Relaxed structures from a DFT study of interstitial O near the interface of amorphous Al2O3 on amorphous InGa3Zn2O8

They can include metastable forms and reference structures, such as a clean host or a free molecule. Learned potentials proposed many of the starting structures, and made any amorphous part.

A periodic cell (Al52Ga30In10O159Zn20), relaxed in r2SCAN:
271
Lattice="11 0 0 0 11 0 0 0 25.3497" pbc="T T T"
Ga 8.33 3.907 0.283
O 7.84 9.35 0.268
O 0.258 9.903 0.289
In 2.514 3.899 0.414
Zn 7.57 0.326 0.639
Zn 3.565 0.714 0.718
O 5.643 7.175 0.835
Ga 5.535 5.22 0.953
Ga 3.355 7.314 1.039
Ga 9.567 9.087 0.959
O 5.799 3.188 1.19
O 3.672 5.457 1.165
O 8.931 5.469 1.166
O 1.468 7.738 1.237
In 10.964 6.184 1.277
O 8.987 2.817 1.633
O 2.98 2.316 1.697
Zn 10.935 2.871 1.716
O 3.276 10.107 1.721
O 0.362 0.989 1.773
Zn 1.423 9.721 1.91
O 6.292 0.356 2.139
O 8.984 10.559 2.134
O 0.766 4.474 2.348
O 9.85 7.788 2.352
Ga 6.043 2.089 2.607
O 6.004 5.472 2.805
Zn 8.289 6.39 2.801
O 3.893 7.818 2.781
Ga 10.277 0.378 3.168
O 7.255 7.987 3.152
Zn 8.706 3.647 3.315
Ga 5.605 7.269 3.254
Ga 3.832 9.859 3.446
In 7.278 10.015 3.446
Ga 2.82 2.021 3.476
O 0.367 9.834 3.611
O 4.651 2.528 3.863
Zn 4.771 4.567 3.921
O 0.959 6.723 3.901
O 7.268 2.434 3.953
Ga 10.712 8.07 3.974
O 2.843 0.344 4.121
Ga 1.26 4.819 4.096
O 10.002 1.866 4.28
O 8.728 5.223 4.325
Zn 2.809 7.134 4.368
O 5.408 9.799 4.38
O 1.741 2.946 4.593
O 3.104 5.198 4.69
O 8.659 10.676 4.918
O 2.948 8.928 5.046
O 5.123 7.225 5.116
Zn 1.594 10.352 5.136
Ga 8.31 1.512 5.223
Ga 5.498 2.442 5.561
O 5.905 4.254 5.632
O 10.039 7.996 5.651
O 0.523 4.698 5.843
Zn 10.712 2.904 5.868
Ga 4.636 8.863 5.955
O 6.661 1.145 6.136
In 7.812 4.982 6.232
Zn 4.809 5.878 6.394
O 8.767 2.856 6.507
In 2.449 3.861 6.537
Zn 10.75 6.325 6.607
O 4.048 2.428 6.729
In 9.121 9.57 6.691
O 0.542 10.298 6.694
O 4.546 10.45 6.989
O 7.087 9.156 7.197
O 0.963 2.451 7.443
Ga 6.321 10.807 7.409
O 9.198 5.731 7.504
O 1.355 7.05 7.46
O 6.317 6.022 7.634
O 3.658 5.095 7.74
Zn 1.509 0.58 7.762
O 4.225 8.046 7.776
Ga 0.857 8.738 7.76
O 8.839 0.243 8.085
Ga 4.443 1.916 8.444
In 8.039 2.218 8.486
O 10.121 8.839 8.471
O 6.125 1.172 8.711
Zn 2.895 6.708 8.704
Ga 3.864 9.781 8.661
In 6.188 7.823 8.771
O 3.149 0.732 8.888
Ga 5.439 4.833 8.918
O 2.03 9.531 8.887
O 7.124 4.004 9.056
Ga 0.374 2.737 9.209
Zn 8.775 5.131 9.27
O 9.656 3.224 9.539
O 5.501 9.71 9.613
O 0.251 0.873 9.709
O 4.502 3.297 9.651
O 1.617 3.96 9.815
Ga 9.59 10.933 9.788
Ga 9.518 7.903 9.923
O 4.859 6.3 9.95
O 7.793 7.315 9.973
Zn 1.911 0.035 10.357
O 10.073 6.228 10.387
Zn 6.301 0.244 10.568
O 8.213 1.008 10.564
O 2.113 6.926 10.616
Ga 3.087 3.347 10.812
O 9.812 9.476 10.985
In 0.758 5.393 11.195
O 3.009 9.801 11.304
O 2.455 1.747 11.492
In 9.17 2.594 11.67
Zn 7.863 6.311 11.733
Ga 4.446 6.363 11.752
Ga 2.204 8.293 11.885
O 5.313 1.038 12.045
O 3.536 4.672 12.035
O 0.022 3.523 12.06
O 8.218 4.456 12.119
O 6.092 6.903 12.393
Zn 3.672 0.175 12.506
O 10.293 1.054 12.804
Ga 1.066 1.56 12.758
Ga 9.869 9.118 12.841
O 3.507 7.473 12.961
O 8.518 7.846 12.952
O 0.645 8.339 12.993
O 0.663 5.654 13.299
Ga 6.188 1.878 13.387
O 1.964 0.061 13.472
Ga 6.755 8.248 13.512
O 8.033 2.11 13.606
O 5.998 3.691 13.651
O 6.588 10.045 13.749
Al 0.169 4.062 13.835
Zn 4.109 4.124 13.761
Al 7.846 4.092 13.809
O 1.388 2.785 14.037
Al 0.721 7.076 14.28
O 9.73 10.031 14.432
Ga 9.461 0.946 14.57
O 9.552 3.999 14.575
O 7.527 5.617 14.754
Al 3.765 7.508 14.793
O 4.222 5.708 14.999
O 5.536 1.372 15.101
O 5.778 7.621 15.062
O 3.388 9.309 15.072
Al 2.028 10.486 15.108
O 2.119 6.825 15.269
O 10.354 7.299 15.336
Al 6.502 10.855 15.285
O 3.331 3.435 15.513
Al 5.907 5.786 15.585
Al 8.781 6.517 15.723
Al 1.53 2.51 15.813
O 8.092 0.376 15.902
O 10.583 1.899 15.885
O 0.86 4.299 15.868
Al 2.565 5.144 15.85
Al 9.979 9.016 15.946
O 2.354 0.949 16.037
O 0.716 9.678 16.028
O 8.287 8.246 16.064
Al 4.838 2.702 16.165
Al 9.876 3.571 16.364
O 5.877 4.129 16.456
O 5.764 9.826 16.481
Al 6.608 8.229 16.696
Al 4.101 9.376 16.706
O 8.177 2.872 16.946
O 9.06 5.188 16.901
O 4.122 7.666 17.017
O 6.774 6.38 17.119
Al 7.395 4.422 17.345
Al 8.059 1.212 17.468
O 2.668 5.314 17.597
O 4.418 1.958 17.669
O 2.986 10.209 17.67
O 1.648 2.581 17.759
Al 1.218 9.652 17.757
Al 2.788 1.042 17.915
Al 2.938 6.992 18.136
O 10.272 9.148 18.094
O 10.426 3.492 18.186
O 1.487 7.989 18.217
O 6.636 0.62 18.332
Al 1.274 4.358 18.32
O 6.885 8.551 18.418
O 9.439 0.818 18.507
Al 0.014 1.816 18.524
O 0.215 5.774 18.523
O 0.998 0.234 18.576
Al 9.563 5.108 18.904
Al 7.321 6.853 18.879
Al 10.844 7.468 18.932
O 9.073 6.915 19.034
O 7.641 4.794 19.059
Al 5.241 1.579 19.235
Al 6.464 10.082 19.356
Al 9.514 10.235 19.36
O 3.499 0.961 19.673
O 3.48 6.833 19.791
O 4.859 9.353 19.759
O 5.955 6.389 19.915
O 6.076 2.944 20.116
O 1.942 4.274 20.063
O 0.558 1.916 20.237
O 8.018 9.931 20.231
Al 1.061 0.162 20.473
Al 6.232 4.723 20.487
O 5.823 0.499 20.643
O 9.916 4.832 20.634
Al 4.977 7.77 20.633
O 2.203 9.765 20.604
O 0.278 7.525 20.666
Al 3.879 10.511 20.689
Al 3.001 5.507 20.825
O 10.51 10.339 20.776
Al 1.373 3.054 21.24
O 4.443 4.629 21.384
Al 6.758 1.883 21.479
Al 0.136 5.88 21.534
Al 1.818 8.181 21.543
O 6.399 8.202 21.659
O 8.432 2.641 21.889
O 3.681 8.157 21.919
Al 7.686 9.293 21.858
O 7.259 5.015 21.99
O 1.871 6.262 21.954
Al 8.968 4.378 22.081
O 2.762 2.478 22.248
O 1.066 0.438 22.264
O 0.468 3.984 22.4
O 7.733 0.612 22.477
O 3.931 10.928 22.5
Al 10.679 10.218 22.607
Al 4.228 3.407 22.657
O 9.212 9.005 22.724
O 5.74 2.497 22.83
O 9.841 5.997 22.808
Al 2.522 0.866 23.048
O 0.896 8.864 23.049
O 6.949 10.518 23.031
Al 6.618 5.798 23.443
Al 8.788 1.804 23.498
Al 4.217 7.798 23.526
O 5 6.281 23.58
Al 9.305 7.453 23.603
Al 5.25 10.697 23.646
O 10.092 0.601 23.927
O 9.343 3.649 23.985
Al 0.108 3.988 24.087
O 7.627 7.121 24.08
O 5.33 9.043 24.233
O 4.101 3.468 24.422
O 2.152 0.561 24.707
Al 5.772 2.59 24.744
O 2.887 7.951 24.663
O 7.583 1.941 24.849
O 6.715 4.59 24.819
Al 1.092 8.398 24.796
O 5.135 0.872 24.92
O 0.957 5.206 25.009
O 10.329 7.695 25.017
O 0.623 2.638 25.117
Al 6.621 8.183 25.127
Al 0.45 0.77 25.254

A periodic cell (Al52Ga30In10O159Zn20), relaxed in r2SCAN:
271
Lattice="11 0 0 0 11 0 0 0 25.3497" pbc="T T T"
O 7.885 9.366 0.228
Ga 8.395 4.005 0.29
O 0.309 9.887 0.314
In 2.565 3.891 0.437
Zn 3.621 0.668 0.669
Zn 7.57 0.315 0.756
O 5.64 7.197 0.774
Ga 9.6 9.088 0.945
Ga 5.565 5.234 0.979
Ga 3.449 7.337 1.002
O 5.797 3.182 1.212
O 3.71 5.466 1.161
O 8.956 5.527 1.248
O 1.531 7.715 1.199
In 0.005 6.191 1.277
O 8.974 2.865 1.633
O 2.998 2.276 1.673
Zn 10.924 2.862 1.698
O 3.306 10.101 1.727
O 0.357 0.983 1.773
Zn 1.46 9.685 1.922
O 6.264 0.343 2.201
O 8.982 10.556 2.153
O 0.782 4.452 2.342
O 9.89 7.819 2.349
Ga 6.044 2.094 2.629
O 6.014 5.495 2.82
O 3.929 7.816 2.782
Zn 8.336 6.438 2.859
Ga 10.294 0.375 3.176
O 7.261 8.004 3.152
Zn 8.689 3.694 3.31
Ga 5.622 7.279 3.32
Ga 2.826 2.008 3.458
Ga 3.855 9.858 3.452
In 7.284 10.018 3.503
O 0.394 9.838 3.615
O 4.649 2.537 3.869
Zn 4.775 4.571 3.921
O 0.955 6.712 3.873
O 7.283 2.449 3.952
Ga 10.733 8.082 3.983
O 2.871 0.341 4.13
Ga 1.266 4.802 4.089
O 10.012 1.859 4.29
Zn 2.803 7.129 4.332
O 8.725 5.239 4.366
O 5.413 9.77 4.413
O 1.758 2.937 4.584
O 3.105 5.201 4.686
O 8.672 10.68 4.942
O 2.944 8.912 5.039
Zn 1.613 10.361 5.145
Ga 8.314 1.522 5.222
O 5.134 7.216 5.153
Ga 5.485 2.44 5.572
O 5.899 4.249 5.639
O 10.039 7.993 5.649
O 0.523 4.688 5.834
Zn 10.705 2.898 5.873
Ga 4.609 8.847 5.98
O 6.651 1.133 6.114
In 7.8 4.979 6.261
Zn 4.793 5.856 6.407
O 8.759 2.853 6.516
In 2.44 3.848 6.538
Zn 10.743 6.315 6.603
O 4.041 2.42 6.739
In 9.126 9.567 6.708
O 0.542 10.288 6.689
O 4.527 10.442 6.999
O 7.086 9.159 7.205
O 0.954 2.442 7.446
O 1.355 7.039 7.449
Ga 6.305 10.803 7.391
O 9.199 5.729 7.519
O 6.305 6.018 7.644
O 3.643 5.08 7.75
Zn 1.497 0.567 7.776
O 4.208 8.042 7.791
Ga 0.857 8.726 7.755
O 8.852 0.24 8.098
Ga 4.438 1.912 8.454
In 8.035 2.207 8.492
O 10.123 8.815 8.465
O 6.121 1.163 8.7
Zn 2.884 6.696 8.708
Ga 3.853 9.781 8.682
In 6.178 7.822 8.776
O 3.143 0.732 8.9
Ga 5.435 4.827 8.931
O 2.014 9.539 8.883
O 7.12 3.998 9.048
Ga 0.366 2.733 9.213
Zn 8.774 5.12 9.281
O 9.647 3.219 9.54
O 5.49 9.703 9.623
O 0.244 0.873 9.72
O 4.501 3.29 9.662
O 1.608 3.956 9.815
Ga 9.581 10.941 9.809
Ga 9.508 7.898 9.92
O 4.85 6.297 9.955
O 7.78 7.321 9.977
Zn 1.904 0.038 10.367
O 10.054 6.225 10.402
Zn 6.294 0.235 10.565
O 8.196 1.012 10.57
O 2.094 6.929 10.607
Ga 3.076 3.342 10.813
O 9.794 9.472 10.984
In 0.748 5.392 11.194
O 3.009 9.794 11.293
O 2.441 1.746 11.496
In 9.151 2.602 11.675
Zn 7.851 6.312 11.73
Ga 4.435 6.365 11.756
Ga 2.193 8.292 11.88
O 5.301 1.029 12.037
O 3.518 4.677 12.026
O 10.99 3.538 12.059
O 8.175 4.454 12.117
O 6.08 6.898 12.399
Zn 3.665 0.164 12.508
O 10.272 1.046 12.794
Ga 1.047 1.545 12.757
Ga 9.851 9.114 12.84
O 3.492 7.473 12.961
O 8.506 7.835 12.961
O 0.632 8.344 12.985
O 0.664 5.658 13.291
Ga 6.173 1.868 13.38
O 1.948 0.044 13.458
Ga 6.742 8.237 13.524
O 8.017 2.115 13.606
O 5.968 3.677 13.66
Al 0.149 4.073 13.839
Zn 4.083 4.13 13.75
Al 7.813 4.095 13.811
O 6.566 10.032 13.753
O 1.362 2.785 14.017
Al 0.714 7.08 14.269
O 9.697 10.026 14.43
Ga 9.434 0.944 14.564
O 9.522 4.041 14.572
O 7.488 5.609 14.772
Al 3.752 7.51 14.799
O 4.2 5.707 14.995
O 5.507 1.356 15.083
O 5.768 7.613 15.073
O 3.387 9.314 15.066
Al 2.01 10.473 15.1
O 2.103 6.833 15.268
O 10.342 7.29 15.32
Al 6.477 10.843 15.288
O 3.298 3.438 15.489
Al 5.872 5.783 15.606
Al 8.783 6.493 15.697
Al 1.482 2.518 15.792
O 0.83 4.311 15.831
Al 2.536 5.145 15.839
O 8.063 0.382 15.893
O 10.546 1.923 15.85
Al 9.957 9.002 15.937
O 2.286 0.951 16.012
O 0.693 9.658 16.008
Al 4.807 2.701 16.122
O 8.273 8.211 16.067
Al 9.839 3.582 16.361
O 5.84 4.12 16.464
O 5.759 9.811 16.499
Al 6.598 8.207 16.71
Al 4.09 9.371 16.712
O 8.145 2.885 16.936
O 9.029 5.197 16.916
O 4.105 7.657 16.996
O 6.714 6.363 17.167
Al 7.359 4.43 17.356
Al 8.033 1.225 17.457
O 4.344 1.926 17.593
O 2.647 5.307 17.588
O 2.94 10.209 17.625
O 1.609 2.59 17.742
Al 1.19 9.641 17.739
Al 2.718 1.032 17.874
Al 2.937 6.984 18.13
O 10.261 9.138 18.08
O 10.396 3.495 18.182
O 1.481 7.976 18.197
O 6.597 0.642 18.311
Al 1.278 4.351 18.345
O 9.444 0.823 18.44
O 6.91 8.537 18.43
Al 10.989 1.829 18.532
O 0.97 0.233 18.559
O 0.212 5.756 18.564
Al 9.553 5.078 18.938
Al 7.33 6.846 18.912
Al 10.836 7.465 18.913
Al 5.147 1.572 19.136
O 7.598 4.778 19.082
O 9.078 6.887 19.058
Al 6.443 10.064 19.324
Al 9.536 10.276 19.333
O 3.43 0.96 19.631
O 4.796 9.343 19.621
O 3.548 6.802 19.758
O 5.887 2.944 20.066
O 1.965 4.267 20.079
O 6.059 6.452 20.092
O 0.567 1.928 20.236
O 8.024 10.057 20.18
Al 1.088 0.181 20.458
Al 6.252 4.707 20.519
O 5.699 0.438 20.562
O 0.304 7.563 20.627
Al 4.992 7.84 20.623
O 2.211 9.774 20.595
Al 3.891 10.512 20.646
O 9.921 4.771 20.658
Al 3.038 5.51 20.823
O 10.534 10.349 20.755
O 8.284 1.917 21.05
Al 6.53 1.796 21.348
Al 1.364 3.061 21.267
O 4.467 4.649 21.429
Al 0.156 5.92 21.465
Al 1.839 8.188 21.52
O 6.318 8.598 21.626
O 1.887 6.281 21.912
O 3.688 8.188 21.886
Al 7.694 9.573 21.853
O 7.319 4.884 22.032
Al 9.097 4.437 22.23
O 1.096 0.431 22.264
O 2.773 2.476 22.26
O 8.778 2.53 22.307
O 0.464 4.005 22.428
O 4.013 10.948 22.482
Al 10.731 10.186 22.575
Al 4.241 3.4 22.66
O 9.875 6.148 22.681
O 9.184 9.082 22.695
O 7.196 0.093 22.844
O 5.779 2.488 22.801
Al 2.571 0.837 23.041
O 0.916 8.842 23.035
Al 8.526 1.222 23.537
Al 6.671 5.759 23.451
O 5.103 6.394 23.488
Al 4.304 7.91 23.486
Al 5.467 10.792 23.533
Al 9.328 7.524 23.557
O 10.051 0.4 23.923
Al 0.13 3.982 24.123
O 9.37 4.052 24.069
O 7.673 7.109 24.054
O 5.465 9.142 24.169
O 4.149 3.474 24.42
O 2.973 8.02 24.641
O 2.167 0.554 24.699
Al 5.811 2.602 24.774
Al 1.145 8.393 24.787
O 5.192 0.879 24.888
O 7.617 1.885 24.89
O 6.713 4.582 24.851
O 1.034 5.17 25.037
O 10.357 7.706 24.992
O 0.546 2.579 25.094
Al 6.665 8.19 25.083
Al 0.462 0.735 25.254

A periodic cell (Al52Ga30In10O159Zn20), relaxed in r2SCAN:
271
Lattice="11 0 0 0 11 0 0 0 25.3497" pbc="T T T"
O 7.884 9.366 0.228
Ga 8.395 4.005 0.29
O 0.309 9.887 0.314
In 2.565 3.89 0.437
Zn 3.62 0.668 0.669
Zn 7.57 0.315 0.756
O 5.64 7.197 0.774
Ga 9.6 9.088 0.945
Ga 5.565 5.234 0.979
Ga 3.449 7.337 1.003
O 5.797 3.182 1.212
O 3.71 5.466 1.161
O 8.955 5.527 1.248
O 1.531 7.715 1.199
In 0.005 6.191 1.278
O 8.974 2.865 1.633
O 2.998 2.276 1.673
Zn 10.924 2.862 1.698
O 3.306 10.101 1.727
O 0.357 0.983 1.774
Zn 1.46 9.685 1.923
O 6.263 0.343 2.201
O 8.982 10.556 2.153
O 0.782 4.452 2.342
O 9.89 7.819 2.349
Ga 6.044 2.094 2.629
O 6.013 5.495 2.82
O 3.928 7.816 2.782
Zn 8.336 6.439 2.859
Ga 10.294 0.374 3.176
O 7.261 8.004 3.152
Zn 8.689 3.694 3.31
Ga 5.622 7.279 3.32
Ga 2.826 2.008 3.458
Ga 3.855 9.858 3.453
In 7.284 10.018 3.503
O 0.393 9.838 3.615
O 4.649 2.537 3.869
Zn 4.775 4.571 3.922
O 0.955 6.712 3.874
O 7.283 2.449 3.952
Ga 10.733 8.082 3.983
O 2.87 0.341 4.13
Ga 1.266 4.802 4.089
O 10.012 1.859 4.29
Zn 2.803 7.129 4.333
O 8.725 5.239 4.366
O 5.412 9.77 4.414
O 1.758 2.937 4.584
O 3.105 5.201 4.686
O 8.672 10.68 4.942
O 2.943 8.912 5.04
Zn 1.612 10.361 5.145
Ga 8.315 1.522 5.222
O 5.133 7.216 5.153
Ga 5.485 2.44 5.572
O 5.899 4.249 5.639
O 10.039 7.992 5.649
O 0.523 4.688 5.835
Zn 10.706 2.897 5.873
Ga 4.609 8.847 5.981
O 6.652 1.133 6.114
In 7.801 4.979 6.262
Zn 4.793 5.856 6.407
O 8.76 2.853 6.516
In 2.441 3.848 6.538
Zn 10.744 6.315 6.603
O 4.041 2.42 6.739
In 9.127 9.568 6.708
O 0.54 10.288 6.689
O 4.528 10.442 7
O 7.086 9.159 7.205
O 0.955 2.44 7.446
O 1.356 7.039 7.449
Ga 6.305 10.803 7.391
O 9.2 5.73 7.519
O 6.305 6.019 7.644
O 3.644 5.08 7.75
Zn 1.499 0.565 7.776
O 4.208 8.043 7.791
Ga 0.857 8.725 7.754
O 8.852 0.24 8.098
Ga 4.439 1.912 8.454
In 8.035 2.207 8.491
O 10.123 8.815 8.465
O 6.122 1.163 8.7
Zn 2.884 6.696 8.708
Ga 3.853 9.781 8.683
In 6.178 7.823 8.776
O 3.144 0.733 8.902
Ga 5.435 4.828 8.931
O 2.014 9.543 8.879
O 7.12 3.998 9.047
Ga 0.366 2.732 9.212
Zn 8.775 5.12 9.281
O 9.648 3.219 9.54
O 5.49 9.703 9.624
O 0.243 0.873 9.722
O 4.502 3.291 9.663
O 1.608 3.956 9.814
Ga 9.581 10.94 9.809
Ga 9.508 7.897 9.92
O 4.85 6.297 9.955
O 7.78 7.321 9.977
Zn 1.904 0.039 10.367
O 10.055 6.225 10.403
Zn 6.294 0.235 10.565
O 8.197 1.012 10.57
O 2.094 6.93 10.607
Ga 3.076 3.342 10.813
O 9.794 9.472 10.984
In 0.749 5.391 11.194
O 3.008 9.793 11.292
O 2.441 1.746 11.496
In 9.151 2.602 11.675
Zn 7.851 6.312 11.73
Ga 4.435 6.365 11.757
Ga 2.193 8.292 11.88
O 5.301 1.029 12.037
O 3.518 4.677 12.026
O 10.99 3.538 12.059
O 8.175 4.454 12.117
O 6.08 6.898 12.399
Zn 3.665 0.163 12.507
O 10.273 1.046 12.794
Ga 1.048 1.545 12.757
Ga 9.851 9.113 12.84
O 3.492 7.473 12.961
O 8.507 7.834 12.961
O 0.632 8.344 12.985
O 0.664 5.657 13.291
Ga 6.174 1.868 13.38
O 1.949 0.043 13.458
Ga 6.742 8.236 13.524
O 8.017 2.115 13.606
O 5.968 3.677 13.66
Al 0.15 4.073 13.839
Zn 4.083 4.129 13.75
Al 7.813 4.095 13.811
O 6.566 10.032 13.753
O 1.363 2.785 14.017
Al 0.715 7.08 14.269
O 9.697 10.026 14.43
Ga 9.434 0.944 14.564
O 9.522 4.041 14.572
O 7.488 5.609 14.772
Al 3.752 7.51 14.799
O 4.2 5.707 14.995
O 5.508 1.356 15.083
O 5.768 7.613 15.073
O 3.387 9.314 15.066
Al 2.01 10.473 15.1
O 2.103 6.833 15.268
O 10.343 7.29 15.32
Al 6.477 10.843 15.288
O 3.298 3.438 15.489
Al 5.872 5.782 15.606
Al 8.783 6.492 15.697
Al 1.483 2.518 15.792
O 0.83 4.311 15.832
Al 2.536 5.145 15.839
O 8.063 0.381 15.893
O 10.546 1.923 15.851
Al 9.957 9.002 15.936
O 2.286 0.951 16.012
O 0.693 9.658 16.008
Al 4.807 2.7 16.122
O 8.273 8.211 16.067
Al 9.839 3.582 16.361
O 5.841 4.119 16.464
O 5.759 9.81 16.499
Al 6.598 8.207 16.71
Al 4.09 9.37 16.712
O 8.145 2.885 16.936
O 9.029 5.197 16.916
O 4.105 7.657 16.996
O 6.714 6.362 17.167
Al 7.359 4.43 17.356
Al 8.033 1.225 17.458
O 4.344 1.926 17.593
O 2.647 5.307 17.588
O 2.94 10.208 17.625
O 1.609 2.59 17.742
Al 1.19 9.641 17.739
Al 2.719 1.032 17.874
Al 2.937 6.984 18.13
O 10.261 9.138 18.08
O 10.396 3.495 18.182
O 1.481 7.976 18.197
O 6.597 0.641 18.311
Al 1.278 4.351 18.345
O 9.444 0.823 18.441
O 6.91 8.537 18.43
Al 10.989 1.828 18.532
O 0.971 0.233 18.559
O 0.212 5.756 18.564
Al 9.553 5.078 18.938
Al 7.33 6.846 18.912
Al 10.836 7.465 18.914
Al 5.147 1.572 19.136
O 7.598 4.778 19.082
O 9.078 6.887 19.058
Al 6.443 10.063 19.324
Al 9.536 10.275 19.333
O 3.43 0.96 19.631
O 4.796 9.343 19.621
O 3.548 6.802 19.759
O 5.887 2.944 20.067
O 1.965 4.267 20.079
O 6.059 6.452 20.092
O 0.567 1.928 20.236
O 8.024 10.057 20.18
Al 1.088 0.181 20.459
Al 6.253 4.707 20.519
O 5.699 0.437 20.562
O 0.304 7.563 20.628
Al 4.992 7.84 20.624
O 2.211 9.774 20.595
Al 3.891 10.511 20.646
O 9.921 4.771 20.658
Al 3.038 5.51 20.823
O 10.534 10.348 20.755
O 8.284 1.916 21.05
Al 6.53 1.796 21.348
Al 1.364 3.061 21.267
O 4.467 4.649 21.429
Al 0.156 5.92 21.465
Al 1.839 8.188 21.52
O 6.319 8.598 21.626
O 1.887 6.281 21.912
O 3.688 8.187 21.886
Al 7.694 9.573 21.853
O 7.319 4.884 22.032
Al 9.097 4.437 22.23
O 1.096 0.431 22.264
O 2.773 2.476 22.261
O 8.778 2.53 22.307
O 0.464 4.005 22.428
O 4.013 10.948 22.482
Al 10.731 10.186 22.575
Al 4.241 3.399 22.66
O 9.875 6.147 22.682
O 9.184 9.082 22.695
O 7.196 0.093 22.844
O 5.779 2.487 22.801
Al 2.571 0.837 23.041
O 0.916 8.842 23.036
Al 8.526 1.222 23.537
Al 6.671 5.759 23.452
O 5.103 6.394 23.488
Al 4.304 7.91 23.486
Al 5.467 10.792 23.533
Al 9.328 7.524 23.557
O 10.051 0.4 23.923
Al 0.13 3.981 24.123
O 9.369 4.051 24.069
O 7.673 7.109 24.054
O 5.465 9.142 24.169
O 4.149 3.474 24.42
O 2.973 8.02 24.641
O 2.167 0.554 24.699
Al 5.811 2.602 24.774
Al 1.145 8.393 24.787
O 5.192 0.879 24.888
O 7.617 1.885 24.89
O 6.713 4.582 24.851
O 1.034 5.17 25.037
O 10.357 7.706 24.992
O 0.546 2.578 25.094
Al 6.665 8.19 25.083
Al 0.462 0.735 25.255
